Relaxed structures from a DFT study of HfCp2Cl2 adsorbed on bare RuO2(110)

They can include metastable forms and reference structures, such as a clean host or a free molecule. Learned potentials proposed many of the starting structures, and made any amorphous part.

A slab (C10Cl2H10HfO72Ru36, net moment 7.9 μB), relaxed in vdW-DF2 with the first 36 atoms held:
131
Lattice="11.6063 0 0 -4.2956 10.7821 0 0 0 30.942" pbc="T T F"
O 0 0 5.157
O 8.956 1.797 5.157
O 6.306 3.593 5.157
O 3.655 5.391 5.157
O 1.006 7.188 5.157
O -1.644 8.985 5.157
O 2.441 0.748 6.425
Ru 4.477 0.898 6.425
Ru 10.28 0.898 6.425
O 6.514 1.049 6.425
O -0.208 2.545 6.425
Ru 1.828 2.695 6.425
Ru 7.63 2.695 6.425
O 3.865 2.846 6.425
O 8.747 4.342 6.425
Ru -0.822 4.493 6.425
Ru 4.981 4.493 6.425
O 1.214 4.642 6.425
O 6.097 6.139 6.425
Ru 2.331 6.29 6.425
Ru 8.134 6.29 6.425
O -1.436 6.44 6.425
O 3.447 7.936 6.425
Ru -0.32 8.086 6.425
Ru 5.483 8.086 6.425
O 7.519 8.237 6.425
O 0.797 9.732 6.425
Ru -2.969 9.883 6.425
Ru 2.833 9.883 6.425
O 4.869 10.034 6.425
O 0 0 7.691
O 8.956 1.797 7.691
O 6.306 3.593 7.691
O 3.655 5.391 7.691
O 1.006 7.188 7.691
O -1.644 8.985 7.691
O 4.482 0.896 8.368
O 1.827 2.696 8.366
O -0.821 4.492 8.366
O 8.13 6.292 8.368
O 5.48 8.089 8.377
O 2.837 9.881 8.377
Ru 3.153 1.797 9.612
Ru 0.503 3.594 9.618
Ru -2.147 5.391 9.612
Ru 6.801 7.193 9.625
Ru 4.158 8.985 9.642
Ru 1.516 10.776 9.625
Ru 0.002 -0.001 9.7
O 2.034 0.146 9.669
O 6.924 1.65 9.671
Ru 8.956 1.797 9.699
O -0.617 1.942 9.673
O 4.272 3.448 9.668
Ru 6.306 3.594 9.695
O 8.34 3.74 9.668
O 1.622 5.246 9.674
Ru 3.656 5.39 9.699
O 5.688 5.538 9.671
O -1.028 7.042 9.67
Ru 1.004 7.188 9.7
O 3.038 7.333 9.678
O 7.927 8.839 9.672
Ru -1.645 8.985 9.699
O 0.39 9.13 9.672
O 5.278 10.636 9.678
O 4.476 0.899 10.872
O 1.828 2.695 10.882
O -0.823 4.492 10.882
O 8.136 6.289 10.872
O 5.481 8.089 10.91
O 2.836 9.881 10.91
O 8.955 1.8 11.677
O 6.306 3.594 11.674
O 3.657 5.388 11.677
O 1 7.19 11.68
O -1.645 8.985 11.679
O -4.29 10.779 11.68
Ru 4.474 0.901 12.785
Ru 1.827 2.696 12.8
Ru -0.821 4.492 12.8
Ru 8.138 6.287 12.785
O 6.485 1.04 12.933
O 6.128 6.148 12.933
Ru 5.487 8.083 12.86
O 7.521 8.204 12.939
O 0.795 9.765 12.94
Ru 2.83 9.886 12.86
O 2.459 0.772 12.977
Ru 10.28 0.891 13.009
O -0.193 2.566 12.963
Ru 7.623 2.695 13.027
O 3.85 2.82 12.971
O 8.763 4.367 12.971
Ru 4.989 4.492 13.027
O 1.199 4.621 12.963
Ru 2.333 6.297 13.009
O -1.453 6.416 12.977
O 3.459 7.954 12.958
Ru -0.321 8.094 13.037
Ru -2.969 9.875 13.036
O 4.858 10.016 12.958
O 8.956 1.812 14.144
O 3.657 5.376 14.144
O 6.306 3.594 14.168
O 0.999 7.19 14.156
O -1.645 8.985 14.177
O -4.289 10.78 14.156
Cl 5.711 7.888 15.518
Cl 2.608 10.084 15.518
H 9.447 1.127 16.149
H 3.171 6.061 16.145
H 1.196 7.759 16.751
H 7.124 10.209 16.76
C 9.535 0.557 17.062
C 3.08 6.631 17.057
Hf 4.159 8.985 17.123
C 2.04 7.533 17.384
C 6.279 10.435 17.39
C 8.589 0.55 18.133
C 4.024 6.637 18.13
H 7.684 1.136 18.174
H 4.93 6.052 18.173
C 2.342 8.125 18.648
C 5.973 9.843 18.653
C 3.56 7.541 19.122
C 4.754 10.427 19.124
H 1.735 8.845 19.176
H 6.577 9.122 19.182
H 4.039 7.746 20.065
H 4.273 10.222 20.066

A slab (C10Cl2H10HfO72Ru36, net moment 4.5 μB), relaxed in rev-vdW-DF2 with the first 36 atoms held:
131
Lattice="11.316 0 0 -4.1882 10.5124 0 0 0 30.168" pbc="T T F"
O 0 0 5.028
O 8.732 1.752 5.028
O 6.148 3.503 5.028
O 3.564 5.256 5.028
O 0.981 7.008 5.028
O -1.603 8.76 5.028
O 2.38 0.729 6.264
Ru 4.365 0.876 6.264
Ru 10.023 0.876 6.264
O 6.351 1.023 6.264
O -0.203 2.481 6.264
Ru 1.782 2.628 6.264
Ru 7.439 2.628 6.264
O 3.768 2.775 6.264
O 8.528 4.234 6.264
Ru -0.802 4.38 6.264
Ru 4.856 4.38 6.264
O 1.184 4.526 6.264
O 5.944 5.985 6.264
Ru 2.273 6.132 6.264
Ru 7.93 6.132 6.264
O -1.4 6.279 6.264
O 3.361 7.737 6.264
Ru -0.312 7.884 6.264
Ru 5.346 7.884 6.264
O 7.331 8.031 6.264
O 0.777 9.489 6.264
Ru -2.895 9.636 6.264
Ru 2.762 9.636 6.264
O 4.747 9.783 6.264
O 0 0 7.499
O 8.732 1.752 7.499
O 6.148 3.503 7.499
O 3.564 5.256 7.499
O 0.981 7.008 7.499
O -1.603 8.76 7.499
O 4.369 0.882 8.16
O 1.781 2.637 8.168
O -0.803 4.386 8.171
O 7.938 6.13 8.169
O 5.355 7.882 8.158
O 2.761 9.645 8.158
Ru 5.644 0.011 9.386
O 1.984 0.143 9.418
O 6.755 1.612 9.429
Ru 3.088 1.745 9.384
O -0.601 1.893 9.433
O 4.172 3.365 9.433
Ru 0.477 3.516 9.39
Ru 6.156 3.503 9.447
O 8.135 3.648 9.424
O 1.58 5.124 9.428
Ru -2.095 5.262 9.408
Ru 3.566 5.259 9.439
O 5.551 5.394 9.423
O -1.002 6.871 9.433
Ru 0.979 7.015 9.441
Ru 6.657 6.996 9.389
O 2.963 7.152 9.409
O 7.734 8.622 9.431
Ru -1.608 8.764 9.445
Ru 4.057 8.765 9.358
O 0.373 8.907 9.421
O 5.155 10.376 9.438
Ru 0.008 0.001 9.464
Ru 8.736 1.754 9.452
O 4.363 0.864 10.645
O 1.778 2.611 10.583
O 7.949 6.146 10.639
O 5.348 7.894 10.577
O 2.752 9.633 10.585
O -0.82 4.384 10.657
O 0.023 0.012 11.424
O 8.757 1.771 11.387
O 6.184 3.507 11.37
O 3.58 5.266 11.373
O 1.001 7.018 11.364
O -1.633 8.785 11.379
Ru 5.336 7.903 12.446
Ru 1.801 2.624 12.451
O 3.752 2.778 12.549
O 1.216 4.504 12.514
O 5.928 6.024 12.522
Ru 2.767 9.66 12.459
Ru 4.378 0.901 12.614
O 6.365 1.013 12.588
O -0.159 2.505 12.635
Ru -0.766 4.389 12.596
Ru 4.864 4.383 12.641
Ru 2.296 6.109 12.629
Ru 7.904 6.15 12.645
O 3.357 7.773 12.63
Ru -0.3 7.928 12.583
O 7.306 8.028 12.607
O 0.799 9.521 12.616
O 4.731 9.78 12.627
O 2.404 0.744 12.654
Ru 10.03 0.902 12.705
Ru 7.475 2.647 12.697
O 8.568 4.286 12.717
O -1.42 6.29 12.717
Ru -2.892 9.632 12.707
O 6.156 3.522 13.742
O 8.747 1.768 13.829
O 3.583 5.262 13.763
O 0.898 6.931 13.811
O 7.112 10.496 13.769
O -1.592 8.599 14.016
H 6.424 5.623 14.61
C 7.348 6.167 14.834
Cl 4.421 1.123 14.919
Cl -0.296 4.527 15.016
H 6.648 8.332 15.089
Hf -0.64 7.153 15.178
H 1.594 9.273 15.356
C 7.237 7.491 15.456
H 8.454 4.36 15.558
C 8.256 5.422 15.672
H 2.377 6.748 15.994
C 1.127 8.607 16.077
C 1.544 7.295 16.431
C 8.06 7.541 16.55
C 8.72 6.244 16.686
C -0.038 8.922 16.826
H -0.593 9.854 16.764
H -3.118 8.402 17.201
C 0.631 6.792 17.385
H -2.033 5.889 17.545
C -0.334 7.804 17.642
H 0.66 5.8 17.831
H -1.15 7.741 18.354

A slab (C10Cl2H10HfO72Ru36, net moment 6.6 μB), relaxed in vdW-DF2 with the first 36 atoms held:
131
Lattice="11.6063 0 0 -4.2956 10.7821 0 0 0 30.942" pbc="T T F"
O 0 0 5.157
O 8.956 1.797 5.157
O 6.306 3.593 5.157
O 3.655 5.391 5.157
O 1.006 7.188 5.157
O -1.644 8.985 5.157
O 2.441 0.748 6.425
Ru 4.477 0.898 6.425
Ru 10.28 0.898 6.425
O 6.514 1.049 6.425
O -0.208 2.545 6.425
Ru 1.828 2.695 6.425
Ru 7.63 2.695 6.425
O 3.865 2.846 6.425
O 8.747 4.342 6.425
Ru -0.822 4.493 6.425
Ru 4.981 4.493 6.425
O 1.214 4.642 6.425
O 6.097 6.139 6.425
Ru 2.331 6.29 6.425
Ru 8.134 6.29 6.425
O -1.436 6.44 6.425
O 3.447 7.936 6.425
Ru -0.32 8.086 6.425
Ru 5.483 8.086 6.425
O 7.519 8.237 6.425
O 0.797 9.732 6.425
Ru -2.969 9.883 6.425
Ru 2.833 9.883 6.425
O 4.869 10.034 6.425
O 0 0 7.691
O 8.956 1.797 7.691
O 6.306 3.593 7.691
O 3.655 5.391 7.691
O 1.006 7.188 7.691
O -1.644 8.985 7.691
O 4.48 0.904 8.373
O 1.826 2.702 8.377
O -0.822 4.497 8.382
O 8.141 6.289 8.38
O 5.492 8.087 8.366
O 2.832 9.891 8.367
Ru 5.788 0.013 9.634
Ru 3.167 1.789 9.633
Ru 0.49 3.604 9.634
Ru 6.829 7.177 9.632
O 3.043 7.338 9.65
Ru 4.161 8.991 9.6
Ru 0.009 0.001 9.706
O 2.039 0.148 9.666
O 6.925 1.652 9.672
Ru 8.961 1.801 9.699
O -0.615 1.945 9.677
O 4.277 3.448 9.674
Ru 6.314 3.594 9.688
O 8.345 3.746 9.666
O 1.62 5.25 9.668
Ru -2.15 5.398 9.657
Ru 3.658 5.394 9.683
O 5.696 5.537 9.663
O -1.03 7.044 9.68
Ru 1.006 7.193 9.68
O 7.933 8.839 9.677
Ru -1.648 8.99 9.697
O 0.385 9.139 9.667
O 5.284 10.64 9.68
O 4.475 0.888 10.929
O 1.825 2.682 10.868
O -0.842 4.492 10.939
O 8.148 6.303 10.917
O 5.485 8.098 10.856
O 2.825 9.882 10.868
O 1.031 7.197 11.643
O 0.023 0.014 11.714
O 8.977 1.824 11.68
O 6.336 3.6 11.655
O 3.67 5.401 11.665
O -1.666 9.013 11.684
Ru 1.844 2.699 12.778
Ru 5.477 8.108 12.763
Ru 2.837 9.906 12.78
O 6.527 1.033 12.933
O 3.845 2.845 12.897
Ru -0.789 4.512 12.916
O 1.247 4.633 12.86
O 6.081 6.182 12.87
Ru -0.302 8.11 12.895
O 7.5 8.243 12.945
O 0.814 9.751 12.943
O 2.456 0.765 12.988
Ru 4.484 0.917 12.953
Ru 10.291 0.926 13.045
O -0.161 2.577 12.986
Ru 7.655 2.715 13.036
Ru 4.993 4.489 12.976
Ru 2.364 6.273 12.965
Ru 8.108 6.313 12.984
O -1.453 6.456 12.993
O 3.448 7.974 12.955
Ru -2.98 9.893 13.039
O 4.853 10.03 12.959
O 8.78 4.398 13.058
O 11.588 0.001 14.144
O 6.314 3.608 14.122
O 3.685 5.398 14.097
O 8.964 1.817 14.175
O 0.951 7.171 14.219
O -1.554 8.768 14.446
H 6.596 5.754 15.035
Cl 4.527 1.112 15.316
C 7.466 6.345 15.283
Cl -0.307 4.739 15.454
H 6.631 8.461 15.509
Hf -0.51 7.437 15.652
C 7.301 7.69 15.863
H 8.705 4.643 16.026
H 1.801 9.517 15.963
C 8.457 5.688 16.1
H 2.51 6.992 16.635
C 1.288 8.867 16.654
C 8.179 7.838 16.905
C 8.944 6.589 17.043
C 1.673 7.547 17.032
H -0.428 10.143 17.3
C 0.099 9.206 17.368
H -3.297 8.725 17.507
H -2.084 6.291 17.903
C 0.717 7.063 17.961
C -0.244 8.093 18.18
H 0.717 6.084 18.415
H -1.082 8.048 18.856
